Relaxed structures from a DFT study of an O vacancy in a stack of amorphous Ta2O5 between TiN(001) electrodes

They can include metastable forms and reference structures, such as a clean host or a free molecule. Learned potentials proposed many of the starting structures, and made any amorphous part.

A periodic cell (N65O99Ta40Ti65, net moment 1 μB), relaxed in HSE06:
269
Lattice="10.79 0 0 0 10.79 0 -0.1678 -0.109 26.7477" pbc="T T T"
N 1.417 1.338 0.045
N 5.557 2.132 0.023
Ti 1.077 3.451 0.035
N 3.061 3.798 0.043
Ti 2.726 5.822 0.011
N 10.505 9.638 0.016
Ti 5.966 0.019 0.092
N 8.033 0.491 0.096
Ti 10.084 0.835 0.075
Ti 7.652 2.54 0.114
Ti 5.087 4.278 0.078
N 7.212 4.669 0.093
N 0.574 5.469 0.069
N 4.715 6.311 0.088
Ti 6.703 6.665 0.112
Ti 0.137 7.537 0.118
Ti 4.27 8.363 0.11
Ti 8.486 9.31 0.098
Ti 1.762 10.13 0.13
N 3.877 10.471 0.157
Ti 9.662 3.056 2.031
Ti 8.876 7.071 2.028
Ti 6.315 8.839 2.017
N 10.11 0.92 2.125
N 3.469 1.757 2.121
Ti 5.549 2.134 2.106
N 0.986 3.412 2.093
N 5.138 4.227 2.125
N 9.283 5.067 2.118
Ti 0.552 5.517 2.132
N 2.644 5.89 2.114
N 6.776 6.729 2.108
N 0.167 7.563 2.128
Ti 2.259 7.98 2.103
N 8.441 9.207 2.1
N 1.808 10.047 2.14
N 5.964 0.092 2.171
Ti 8.026 0.536 2.205
Ti 1.419 1.313 2.184
N 7.607 2.569 2.15
Ti 3.064 3.822 2.178
Ti 7.22 4.613 2.16
Ti 4.707 6.289 2.161
N 4.296 8.387 2.181
Ti 10.536 9.599 2.15
Ti 3.868 10.486 2.181
Ti 0.119 7.575 4.134
N 1.396 1.337 4.237
N 5.546 2.158 4.242
Ti 7.628 2.557 4.185
N 9.693 3.006 4.202
Ti 0.984 3.395 4.191
N 3.049 3.824 4.226
Ti 5.102 4.268 4.216
N 7.213 4.663 4.21
N 4.713 6.317 4.235
Ti 6.778 6.775 4.209
N 8.877 7.143 4.202
N 2.217 7.976 4.238
N 6.381 8.808 4.224
Ti 8.451 9.225 4.2
Ti 1.782 10.065 4.186
Ti 5.97 0.058 4.297
N 8.037 0.501 4.259
Ti 10.12 0.929 4.28
Ti 3.454 1.788 4.298
Ti 9.298 5.061 4.32
N 0.56 5.495 4.25
Ti 2.649 5.876 4.286
Ti 4.346 8.353 4.277
N 10.523 9.633 4.29
N 3.88 10.467 4.281
Ti 8.033 0.518 6.314
Ti 1.39 1.31 6.283
N 7.632 2.586 6.324
Ti 3.033 3.829 6.278
N 5.122 4.256 6.307
Ti 7.223 4.651 6.259
N 9.265 5.088 6.334
N 2.639 5.913 6.343
Ti 4.717 6.379 6.332
N 6.794 6.752 6.343
Ti 8.856 7.13 6.338
N 0.143 7.562 6.346
Ti 2.206 7.99 6.346
N 1.802 10.059 6.335
N 5.971 0.082 6.368
N 10.112 0.92 6.378
N 3.468 1.761 6.356
Ti 5.607 2.138 6.401
Ti 9.649 3.035 6.351
N 0.96 3.417 6.36
Ti 0.529 5.548 6.367
N 4.302 8.398 6.375
Ti 6.406 8.859 6.378
N 8.46 9.218 6.381
Ti 10.545 9.566 6.449
Ti 3.882 10.445 6.38
Ti 5.151 4.377 8.303
N 7.196 4.657 8.283
Ti 9.213 5.065 8.339
Ti 2.681 5.865 8.346
Ti 6.129 0.057 8.412
N 8.056 0.538 8.448
Ti 10.112 1.022 8.413
N 1.396 1.358 8.398
Ti 3.338 1.909 8.367
N 5.555 2.212 8.433
Ti 7.685 2.643 8.429
Ti 0.935 3.343 8.429
N 3.024 3.852 8.359
N 8.866 7.153 8.411
N 2.22 7.984 8.387
Ti 4.357 8.289 8.45
Ti 1.788 10.039 8.449
N 9.7 3.015 8.457
N 4.695 6.315 8.47
Ti 6.761 6.755 8.464
Ti 0.151 7.568 8.523
N 6.387 8.792 8.506
Ti 8.393 9.153 8.497
N 10.488 9.659 8.481
N 3.906 10.49 8.475
N 0.564 5.465 8.556
O 4.862 4.072 10.32
O 3.638 1.72 10.406
O 6.712 6.175 10.425
O 5.821 0.291 10.452
Ta 5.72 2.258 10.461
O 9.335 5.139 10.475
Ta 10.698 9.503 10.527
O 1.837 10.053 10.53
Ta 3.718 10.561 10.453
O 0.837 3.454 10.625
Ta 0.492 5.602 10.637
O 0.261 7.533 10.617
O 10.424 0.826 10.67
O 7.385 3.263 10.676
O 2.498 5.668 10.688
O 4.276 8.697 10.693
O 8.719 9.25 10.738
Ta 7.71 5.169 11.525
Ta 4.065 5.104 11.657
Ta 0.395 2.085 11.878
O 8.216 7 12.321
O 5.513 2.011 12.401
O 4.51 6.747 12.353
O 0.108 5.291 12.544
O 4.278 10.561 12.525
O 6.006 4.664 12.594
O 1.396 0.7 12.721
Ta 4.355 8.58 12.725
Ta 8.33 8.788 12.654
O 6.362 9.195 12.739
O 10.377 9.365 12.655
O 9.711 2.528 12.927
O 3.374 4.084 12.973
O 2.426 8.77 13.054
O 8.004 0.176 13.187
Ta 6.036 0.455 13.244
O 1.195 3.196 13.573
O 8.332 4.606 13.564
Ta 1.152 9.927 13.777
Ta 10.384 4.288 14.054
O 7.056 2.282 14.306
Ta 6.528 4.247 14.417
O 8.693 8.514 14.526
O 4.529 8.24 14.571
Ta 8.703 1.321 14.697
Ta 2.681 4.053 14.807
O 10.391 0.345 14.922
O 6.102 6.043 14.903
O 5.515 0.07 14.981
O 10.104 6.071 14.957
O 4.791 3.638 15.222
O 3.344 5.766 15.291
O 2.086 10.677 15.293
O 0.388 8.851 15.361
O 9.501 2.981 15.483
O 0.919 4.275 15.656
Ta 9.787 7.613 15.825
Ta 4.705 6.941 15.934
O 7.876 0.408 16.006
O 7.091 4.176 16.416
Ta 0.675 -0.044 16.598
O 8.094 7.382 16.844
Ta 5.995 10.619 16.861
O 0.538 1.72 16.993
O 5.441 8.685 16.958
O 5.784 1.741 17.15
Ta 5.456 3.522 17.337
Ta 10.388 3.474 17.307
O 3.345 7.378 17.265
O 9.233 5.022 17.434
O 5.628 5.872 17.44
O -0.03 7.563 17.582
O 3.575 3.706 17.676
Ta 7.56 5.861 17.705
O 1.87 9.615 17.815
O 4.303 10.651 17.792
O 10.183 10.108 18.011
O 0.981 4.172 18.298
Ta 3.737 8.888 18.268
O 7.295 10.412 18.278
O 9.535 2.767 18.777
Ta 0.555 8.604 19.032
O 2.215 1.608 19.069
O 6.037 3.702 19.089
Ta 2.519 3.576 19.254
O 7.791 6.384 19.502
Ta 8.606 10.26 19.593
O 2.414 8.075 19.707
O 4.962 8.791 19.746
O 9.446 8.545 19.838
O 2.649 5.277 20.042
O 0.343 7.047 20.348
O 0.881 10.23 20.262
O 5.902 1.045 20.413
O 9.321 0.929 20.505
O 3.878 2.938 20.529
O 9.676 4.82 20.604
Ta 1.958 0.836 20.734
Ta 9.274 6.61 20.726
Ta 9.441 2.878 20.781
O 7.367 9.701 20.835
O 1.115 2.9 20.88
Ta 5.699 2.876 21.008
Ta 5.443 10.081 21.028
O 3.549 -0.051 21.07
O 7.681 3.053 21.05
Ta 2.188 6.687 21.265
O 5.666 4.515 22.141
O 3.826 6.44 22.13
O 1.093 5.369 22.274
O 8.88 6.857 22.487
O 1.472 1.268 22.657
O 5.504 1.984 22.73
O 9.927 2.93 22.66
O 1.849 7.972 22.7
O 5.52 9.281 22.683
Ta 1.347 3.59 22.827
O 10.333 9.843 22.778
O 3.095 3.881 23.08
Ta 4.667 5.326 23.477
Ta 0.437 0.104 23.796
O 5.827 6.683 24.2
Ta 9.034 6.941 24.525
O 7.873 8.512 24.485
Ta 5.425 1.914 24.605
O 0.646 3.374 24.627
O 9.024 4.998 24.573
Ta 2.14 7.812 24.569
Ta 5.909 8.777 24.561
O 7.484 2.465 24.725
Ta 9.325 3.026 24.678
O 2.831 6.035 24.69
O 0.047 7.396 24.717
O 5.857 -0.032 24.787
O 9.9 1.04 24.775
O 3.595 1.595 24.83
O 5.103 3.942 24.797
O 3.962 8.462 24.754
O 1.604 9.792 24.796
N 8.689 7.04 26.619
Ti 3.257 1.625 26.678
N 9.546 2.888 26.712
Ti 9.082 4.952 26.699
N 2.036 7.848 26.72
N 6.188 8.643 26.66

A periodic cell (N65O99Ta40Ti65, net moment 0.6 μB), relaxed in HSE06:
269
Lattice="10.79 0 0 0 10.79 0 -0.1678 -0.109 26.7477" pbc="T T T"
N 1.421 1.339 0.045
N 5.56 2.13 0.025
Ti 1.084 3.453 0.034
N 3.065 3.797 0.034
Ti 2.722 5.818 0.006
N 10.507 9.637 0.013
Ti 5.965 0.01 0.083
N 8.034 0.489 0.09
Ti 10.09 0.838 0.063
Ti 7.658 2.527 0.111
Ti 5.085 4.28 0.074
N 7.217 4.669 0.092
N 0.574 5.469 0.071
N 4.716 6.309 0.092
Ti 6.707 6.671 0.103
Ti 0.127 7.53 0.119
Ti 4.268 8.356 0.121
Ti 8.495 9.312 0.098
Ti 1.751 10.134 0.126
N 3.882 10.472 0.162
Ti 9.661 3.056 2.025
Ti 8.877 7.067 2.025
Ti 6.309 8.837 2.019
N 10.11 0.921 2.12
N 3.47 1.759 2.121
Ti 5.55 2.129 2.11
N 7.606 2.571 2.143
N 0.987 3.412 2.09
N 5.142 4.226 2.123
N 9.283 5.066 2.118
Ti 0.548 5.518 2.131
N 2.646 5.89 2.115
N 6.775 6.728 2.109
N 0.167 7.565 2.129
Ti 2.26 7.98 2.101
N 8.442 9.208 2.096
Ti 10.54 9.604 2.143
N 1.81 10.048 2.141
N 5.967 0.093 2.17
Ti 8.028 0.538 2.199
Ti 1.425 1.313 2.18
Ti 3.07 3.826 2.171
Ti 7.218 4.615 2.154
Ti 4.71 6.288 2.163
N 4.296 8.387 2.183
Ti 3.868 10.489 2.18
Ti 0.114 7.572 4.134
N 1.393 1.341 4.233
N 5.55 2.159 4.243
Ti 7.631 2.548 4.171
N 9.694 3.004 4.202
Ti 0.988 3.398 4.175
N 3.049 3.823 4.227
Ti 5.104 4.28 4.211
N 7.213 4.663 4.209
N 4.713 6.318 4.233
Ti 6.777 6.786 4.231
N 8.875 7.149 4.202
N 2.216 7.977 4.238
N 6.383 8.808 4.228
Ti 8.464 9.241 4.176
Ti 1.771 10.068 4.191
Ti 5.978 0.048 4.319
N 8.04 0.502 4.255
Ti 10.119 0.931 4.286
Ti 3.451 1.79 4.303
Ti 9.293 5.052 4.323
N 0.559 5.494 4.25
Ti 2.651 5.873 4.291
Ti 4.334 8.344 4.261
N 10.52 9.636 4.285
N 3.879 10.468 4.279
Ti 8.017 0.528 6.322
Ti 1.408 1.322 6.284
N 7.632 2.586 6.334
Ti 9.663 3.047 6.338
Ti 3.03 3.834 6.28
N 5.12 4.257 6.31
Ti 7.231 4.634 6.266
N 9.262 5.093 6.338
N 2.635 5.915 6.346
Ti 4.721 6.387 6.335
N 6.796 6.752 6.34
Ti 8.852 7.129 6.338
N 0.141 7.563 6.34
Ti 2.201 7.988 6.343
N 1.802 10.061 6.329
N 5.966 0.089 6.377
N 10.112 0.923 6.374
N 3.472 1.762 6.358
Ti 5.58 2.134 6.377
N 0.96 3.42 6.362
Ti 0.52 5.545 6.367
N 4.304 8.401 6.383
Ti 6.409 8.87 6.37
N 8.452 9.222 6.38
Ti 3.889 10.445 6.38
Ti 10.543 9.565 6.455
Ti 5.146 4.383 8.308
N 7.191 4.664 8.281
Ti 9.214 5.06 8.343
Ti 2.688 5.87 8.349
Ti 6.127 0.05 8.409
N 8.054 0.542 8.448
Ti 10.111 1.022 8.415
N 1.391 1.361 8.396
Ti 3.334 1.911 8.367
N 5.557 2.221 8.438
N 9.704 3.016 8.445
N 3.02 3.854 8.357
Ti 6.754 6.764 8.448
N 8.866 7.158 8.407
N 2.224 7.985 8.383
Ti 1.772 10.036 8.426
Ti 7.687 2.652 8.488
Ti 0.941 3.347 8.456
N 4.691 6.321 8.479
Ti 0.14 7.565 8.509
Ti 4.334 8.288 8.48
N 6.39 8.8 8.49
Ti 8.415 9.161 8.547
N 10.488 9.66 8.472
N 3.893 10.492 8.486
N 0.563 5.464 8.567
O 4.85 4.088 10.321
O 5.819 0.312 10.431
O 3.62 1.727 10.392
O 6.719 6.197 10.409
Ta 5.699 2.271 10.489
O 9.323 5.136 10.472
Ta 10.69 9.501 10.529
O 1.827 10.052 10.5
Ta 3.702 10.566 10.47
O 10.397 0.824 10.634
O 7.375 3.211 10.609
O 0.843 3.449 10.612
O 0.26 7.523 10.605
Ta 0.489 5.592 10.663
O 2.489 5.664 10.696
O 4.269 8.713 10.677
O 8.692 9.236 10.683
Ta 7.72 5.262 11.559
Ta 4.068 5.12 11.68
Ta 0.394 2.058 11.868
O 4.501 6.773 12.336
O 8.222 7.009 12.328
O 5.476 2.027 12.394
O 4.309 10.581 12.496
O 1.438 0.723 12.64
O 6.03 4.664 12.571
O 0.096 5.282 12.551
Ta 8.344 8.842 12.649
O 10.356 9.378 12.567
Ta 4.292 8.606 12.758
O 6.371 9.216 12.751
O 9.722 2.535 12.932
O 3.385 4.114 13.011
O 2.436 8.862 13.018
O 8.019 0.169 13.143
Ta 6.067 0.468 13.246
O 1.21 3.203 13.588
O 8.324 4.58 13.575
Ta 1.092 10 13.885
Ta 10.381 4.259 14.074
O 7.063 2.212 14.257
Ta 6.548 4.161 14.401
O 8.722 8.541 14.502
O 10.364 0.3 14.574
O 4.516 8.207 14.589
Ta 8.788 1.253 14.704
Ta 2.68 3.985 14.844
O 6.081 5.975 14.891
O 5.524 0.047 14.962
O 10.042 6.005 14.994
O 0.541 8.555 15.032
O 4.796 3.571 15.231
O 2.183 -0.019 15.264
O 3.367 5.705 15.338
O 9.503 2.945 15.486
O 0.923 4.285 15.668
Ta 9.872 7.632 15.751
Ta 4.732 6.883 15.926
O 7.881 0.309 15.988
O 7.094 4.11 16.387
O 8.138 7.333 16.792
Ta 6.053 10.598 16.831
O 0.645 1.753 16.853
Ta 2.108 0.634 17.043
O 5.465 8.693 16.978
O 5.737 1.688 17.175
Ta 10.436 3.381 17.31
Ta 5.448 3.496 17.317
O 3.39 7.299 17.324
O 5.667 5.815 17.435
O 9.244 4.918 17.457
O -0.047 7.741 17.547
O 4.115 10.617 17.551
O 3.576 3.725 17.686
Ta 7.617 5.836 17.665
O 1.934 9.642 17.926
O 0.995 4.146 18.332
Ta 3.734 8.813 18.291
O 7.234 10.441 18.339
O 10.119 10.192 18.454
O 9.614 2.653 18.798
O 2.271 1.535 18.901
O 5.971 3.631 19.099
Ta 0.463 8.717 19.068
Ta 2.545 3.689 19.301
O 7.827 6.363 19.469
Ta 8.608 10.303 19.633
O 4.993 8.816 19.719
O 2.425 8.098 19.757
O 2.775 5.34 20.028
O 9.431 8.53 19.995
O 0.351 7.031 20.304
O 1.056 10.31 20.382
O 6.012 1.016 20.458
O 3.818 2.756 20.525
O 9.709 4.806 20.568
O 9.2 0.947 20.671
Ta 9.278 6.606 20.722
Ta 2.132 0.913 20.751
O 1.219 2.918 20.822
Ta 9.406 2.886 20.777
O 7.379 9.554 20.901
Ta 5.691 2.836 20.987
O 7.65 3.136 21.045
Ta 5.553 10.023 21.049
O 3.668 -0.024 21.103
Ta 2.172 6.775 21.271
O 5.598 4.497 22.096
O 1.107 5.369 22.23
O 3.804 6.469 22.155
O 8.884 6.817 22.501
O 1.517 1.303 22.64
O 9.967 2.948 22.638
O 5.509 1.987 22.737
O 1.82 7.991 22.71
O 5.493 9.226 22.712
Ta 1.35 3.604 22.809
O 10.347 9.844 22.776
O 3.097 3.894 23.083
Ta 4.651 5.32 23.458
Ta 0.465 0.119 23.76
O 5.827 6.672 24.204
Ta 9.033 6.936 24.513
O 7.873 8.509 24.49
Ta 5.434 1.914 24.6
O 0.654 3.389 24.617
O 9.027 4.993 24.577
Ta 2.137 7.814 24.597
Ta 5.908 8.756 24.56
O 7.498 2.459 24.721
Ta 9.341 3.023 24.67
O 2.815 6.033 24.699
O 0.043 7.393 24.721
O 5.858 -0.04 24.788
O 9.929 1.042 24.759
O 3.601 1.593 24.83
O 5.11 3.941 24.793
O 3.959 8.452 24.774
O 1.605 9.804 24.791
N 8.687 7.036 26.621
Ti 3.264 1.627 26.671
N 9.551 2.886 26.702
Ti 9.077 4.946 26.697
N 2.03 7.85 26.719
N 6.187 8.64 26.667

A periodic cell (N65O99Ta40Ti65, net moment 1 μB), relaxed in HSE06:
269
Lattice="10.79 0 0 0 10.79 0 -0.1678 -0.109 26.7477" pbc="T T T"
N 1.421 1.348 0.045
N 5.561 2.146 0.031
Ti 1.086 3.454 0.03
N 3.065 3.805 0.037
Ti 2.728 5.842 0.021
N 10.511 9.643 0.008
Ti 5.97 0.03 0.094
N 8.041 0.498 0.099
Ti 10.097 0.835 0.075
Ti 7.658 2.564 0.104
Ti 5.093 4.287 0.065
N 7.216 4.673 0.088
N 0.578 5.477 0.071
N 4.72 6.32 0.096
Ti 6.716 6.664 0.121
Ti 0.117 7.559 0.113
Ti 4.274 8.379 0.101
Ti 8.497 9.311 0.1
Ti 1.768 10.138 0.125
N 3.883 10.478 0.158
Ti 9.668 3.064 2.023
Ti 8.885 7.078 2.026
Ti 6.318 8.855 2.022
N 10.116 0.931 2.12
N 3.473 1.766 2.123
Ti 5.556 2.131 2.106
N 7.612 2.577 2.15
N 0.991 3.422 2.09
N 5.142 4.239 2.121
N 9.286 5.076 2.118
Ti 0.558 5.517 2.13
N 2.649 5.895 2.126
N 6.783 6.737 2.109
N 0.174 7.57 2.128
Ti 2.271 7.969 2.075
N 8.446 9.217 2.099
Ti 10.538 9.613 2.148
N 1.812 10.059 2.14
N 5.969 0.101 2.174
Ti 8.029 0.552 2.204
Ti 1.423 1.339 2.184
Ti 3.067 3.851 2.165
Ti 7.221 4.613 2.163
Ti 4.706 6.314 2.168
N 4.301 8.397 2.183
Ti 3.877 10.487 2.181
Ti 0.124 7.602 4.134
N 1.401 1.344 4.234
N 5.552 2.17 4.236
Ti 7.634 2.579 4.195
N 9.699 3.016 4.197
Ti 0.99 3.394 4.195
N 3.054 3.834 4.223
Ti 5.108 4.275 4.226
N 7.218 4.675 4.21
N 0.565 5.507 4.248
N 4.718 6.326 4.228
Ti 6.784 6.781 4.212
N 8.883 7.155 4.2
N 2.222 7.988 4.234
N 6.385 8.818 4.223
Ti 8.46 9.228 4.2
Ti 1.785 10.079 4.187
Ti 5.976 0.068 4.301
N 8.043 0.511 4.255
Ti 10.128 0.928 4.267
Ti 3.458 1.798 4.297
Ti 9.305 5.08 4.318
Ti 2.651 5.886 4.282
Ti 4.347 8.366 4.288
N 10.526 9.645 4.289
N 3.887 10.477 4.281
Ti 8.039 0.53 6.309
Ti 1.393 1.326 6.277
N 7.638 2.598 6.324
Ti 9.656 3.047 6.349
Ti 3.034 3.84 6.282
N 5.127 4.268 6.308
Ti 7.231 4.662 6.255
N 9.272 5.097 6.334
N 2.643 5.925 6.342
Ti 4.721 6.389 6.319
N 6.8 6.763 6.341
Ti 8.863 7.136 6.337
N 0.148 7.573 6.341
Ti 2.211 7.997 6.349
N 1.808 10.068 6.327
N 5.977 0.096 6.371
N 10.118 0.931 6.376
N 3.472 1.772 6.353
Ti 5.612 2.147 6.393
N 0.966 3.429 6.357
Ti 0.534 5.559 6.362
N 4.308 8.41 6.385
Ti 6.41 8.875 6.373
N 8.464 9.229 6.378
Ti 10.552 9.578 6.449
Ti 3.887 10.46 6.377
Ti 5.156 4.391 8.3
N 7.201 4.671 8.28
Ti 9.215 5.081 8.34
Ti 2.686 5.872 8.345
Ti 6.135 0.07 8.415
N 8.06 0.551 8.443
Ti 10.116 1.027 8.424
N 1.402 1.368 8.393
Ti 3.345 1.924 8.363
N 5.565 2.231 8.436
Ti 7.701 2.658 8.414
Ti 0.934 3.351 8.431
N 3.029 3.865 8.359
N 8.87 7.165 8.409
N 2.225 7.994 8.385
Ti 1.79 10.054 8.431
N 9.705 3.024 8.457
N 4.698 6.332 8.463
Ti 6.765 6.77 8.454
Ti 0.158 7.574 8.518
Ti 4.361 8.301 8.457
N 6.394 8.807 8.503
Ti 8.405 9.163 8.504
N 10.496 9.667 8.472
N 3.911 10.503 8.48
N 0.568 5.472 8.566
O 4.859 4.104 10.321
O 3.64 1.743 10.392
O 6.716 6.192 10.415
O 5.836 0.326 10.45
Ta 5.717 2.29 10.467
O 9.332 5.149 10.478
Ta 10.708 9.505 10.526
O 1.837 10.064 10.507
Ta 3.711 10.585 10.461
O 10.407 0.835 10.639
O 0.85 3.459 10.626
O 0.267 7.531 10.612
O 7.381 3.268 10.66
Ta 0.492 5.598 10.651
O 2.497 5.68 10.693
O 4.276 8.728 10.686
O 8.714 9.246 10.703
Ta 7.71 5.217 11.536
Ta 4.068 5.137 11.669
Ta 0.399 2.069 11.868
O 4.51 6.784 12.334
O 8.219 7.007 12.326
O 5.489 2.051 12.391
O 4.309 10.595 12.495
O 6.017 4.675 12.593
O 0.101 5.28 12.563
Ta 8.339 8.822 12.627
O 10.392 9.384 12.583
O 1.446 0.736 12.651
Ta 4.31 8.621 12.739
O 6.378 9.216 12.738
O 9.726 2.538 12.946
O 3.371 4.147 13.009
O 2.45 8.872 13.041
O 8.023 0.184 13.135
Ta 6.068 0.487 13.213
O 1.22 3.208 13.594
O 8.324 4.584 13.59
Ta 1.091 9.998 13.86
Ta 10.393 4.263 14.073
O 7.067 2.229 14.274
Ta 6.556 4.159 14.393
O 8.739 8.544 14.497
O 10.371 0.308 14.592
O 4.538 8.219 14.583
Ta 8.793 1.245 14.686
Ta 2.699 4.009 14.839
O 5.514 0.075 14.934
O 6.083 5.983 14.909
O 10.075 6.008 15.008
O 0.559 8.595 15.077
O 4.771 3.581 15.221
O 2.2 0.041 15.27
O 3.359 5.739 15.333
O 9.513 2.921 15.501
O 0.939 4.251 15.683
Ta 9.875 7.645 15.743
Ta 4.742 6.903 15.912
O 7.869 0.286 15.974
O 7.079 4.109 16.397
O 8.133 7.316 16.775
Ta 6.071 10.63 16.793
O 0.656 1.672 16.909
O 5.43 8.747 16.979
Ta 2.121 0.567 17.07
O 5.707 1.696 17.157
Ta 10.41 3.355 17.318
Ta 5.426 3.514 17.325
O 3.384 7.323 17.324
O 5.651 5.818 17.443
O 9.237 4.889 17.468
O 4.03 10.662 17.481
O 3.528 3.661 17.624
O -0.087 7.73 17.565
Ta 7.607 5.827 17.654
O 1.791 9.668 17.834
O 0.979 4.108 18.326
Ta 3.68 8.837 18.276
O 7.187 10.477 18.34
O 10.024 10.166 18.448
O 9.596 2.613 18.797
O 2.32 1.512 18.871
O 5.907 3.627 19.103
Ta 0.385 8.705 19.092
Ta 2.543 3.702 19.296
O 7.813 6.352 19.456
Ta 8.545 10.297 19.649
O 2.354 8.143 19.703
O 4.925 8.826 19.682
O 2.772 5.366 19.96
O 9.402 8.529 20.037
O 0.32 7.017 20.3
O 1.014 10.349 20.324
O 5.996 0.997 20.496
O 3.787 2.744 20.528
O 9.685 4.785 20.561
Ta 2.113 0.927 20.734
O 9.136 0.932 20.692
Ta 9.253 6.584 20.728
O 1.218 2.916 20.784
Ta 9.365 2.871 20.782
O 7.313 9.472 20.854
Ta 5.652 2.847 21.04
O 7.61 3.139 21.027
Ta 5.513 10.021 21.048
O 3.621 -0.046 21.091
Ta 2.152 6.782 21.28
O 5.558 4.494 22.097
O 3.796 6.454 22.107
O 1.117 5.362 22.196
O 8.87 6.793 22.503
O 1.505 1.319 22.624
O 9.947 2.935 22.622
O 1.817 7.981 22.698
O 5.476 9.261 22.718
O 5.481 1.986 22.752
Ta 1.343 3.588 22.797
O 10.354 9.857 22.763
O 3.079 3.875 23.077
Ta 4.616 5.349 23.485
Ta 0.465 0.129 23.759
O 5.802 6.687 24.182
Ta 9.032 6.937 24.523
O 7.866 8.501 24.481
Ta 5.431 1.918 24.631
O 0.652 3.393 24.599
O 9.031 4.993 24.582
O 2.866 6.035 24.648
Ta 2.137 7.816 24.628
Ta 5.902 8.776 24.576
O 7.492 2.468 24.715
Ta 9.338 3.025 24.681
O 0.045 7.398 24.715
O 5.865 -0.031 24.793
O 9.93 1.046 24.762
O 3.599 1.597 24.837
O 5.102 3.955 24.787
O 3.957 8.469 24.762
O 1.61 9.813 24.774
N 8.685 7.045 26.627
Ti 3.257 1.638 26.684
N 9.556 2.893 26.707
Ti 9.095 4.96 26.702
N 2.033 7.859 26.716
N 6.198 8.651 26.677
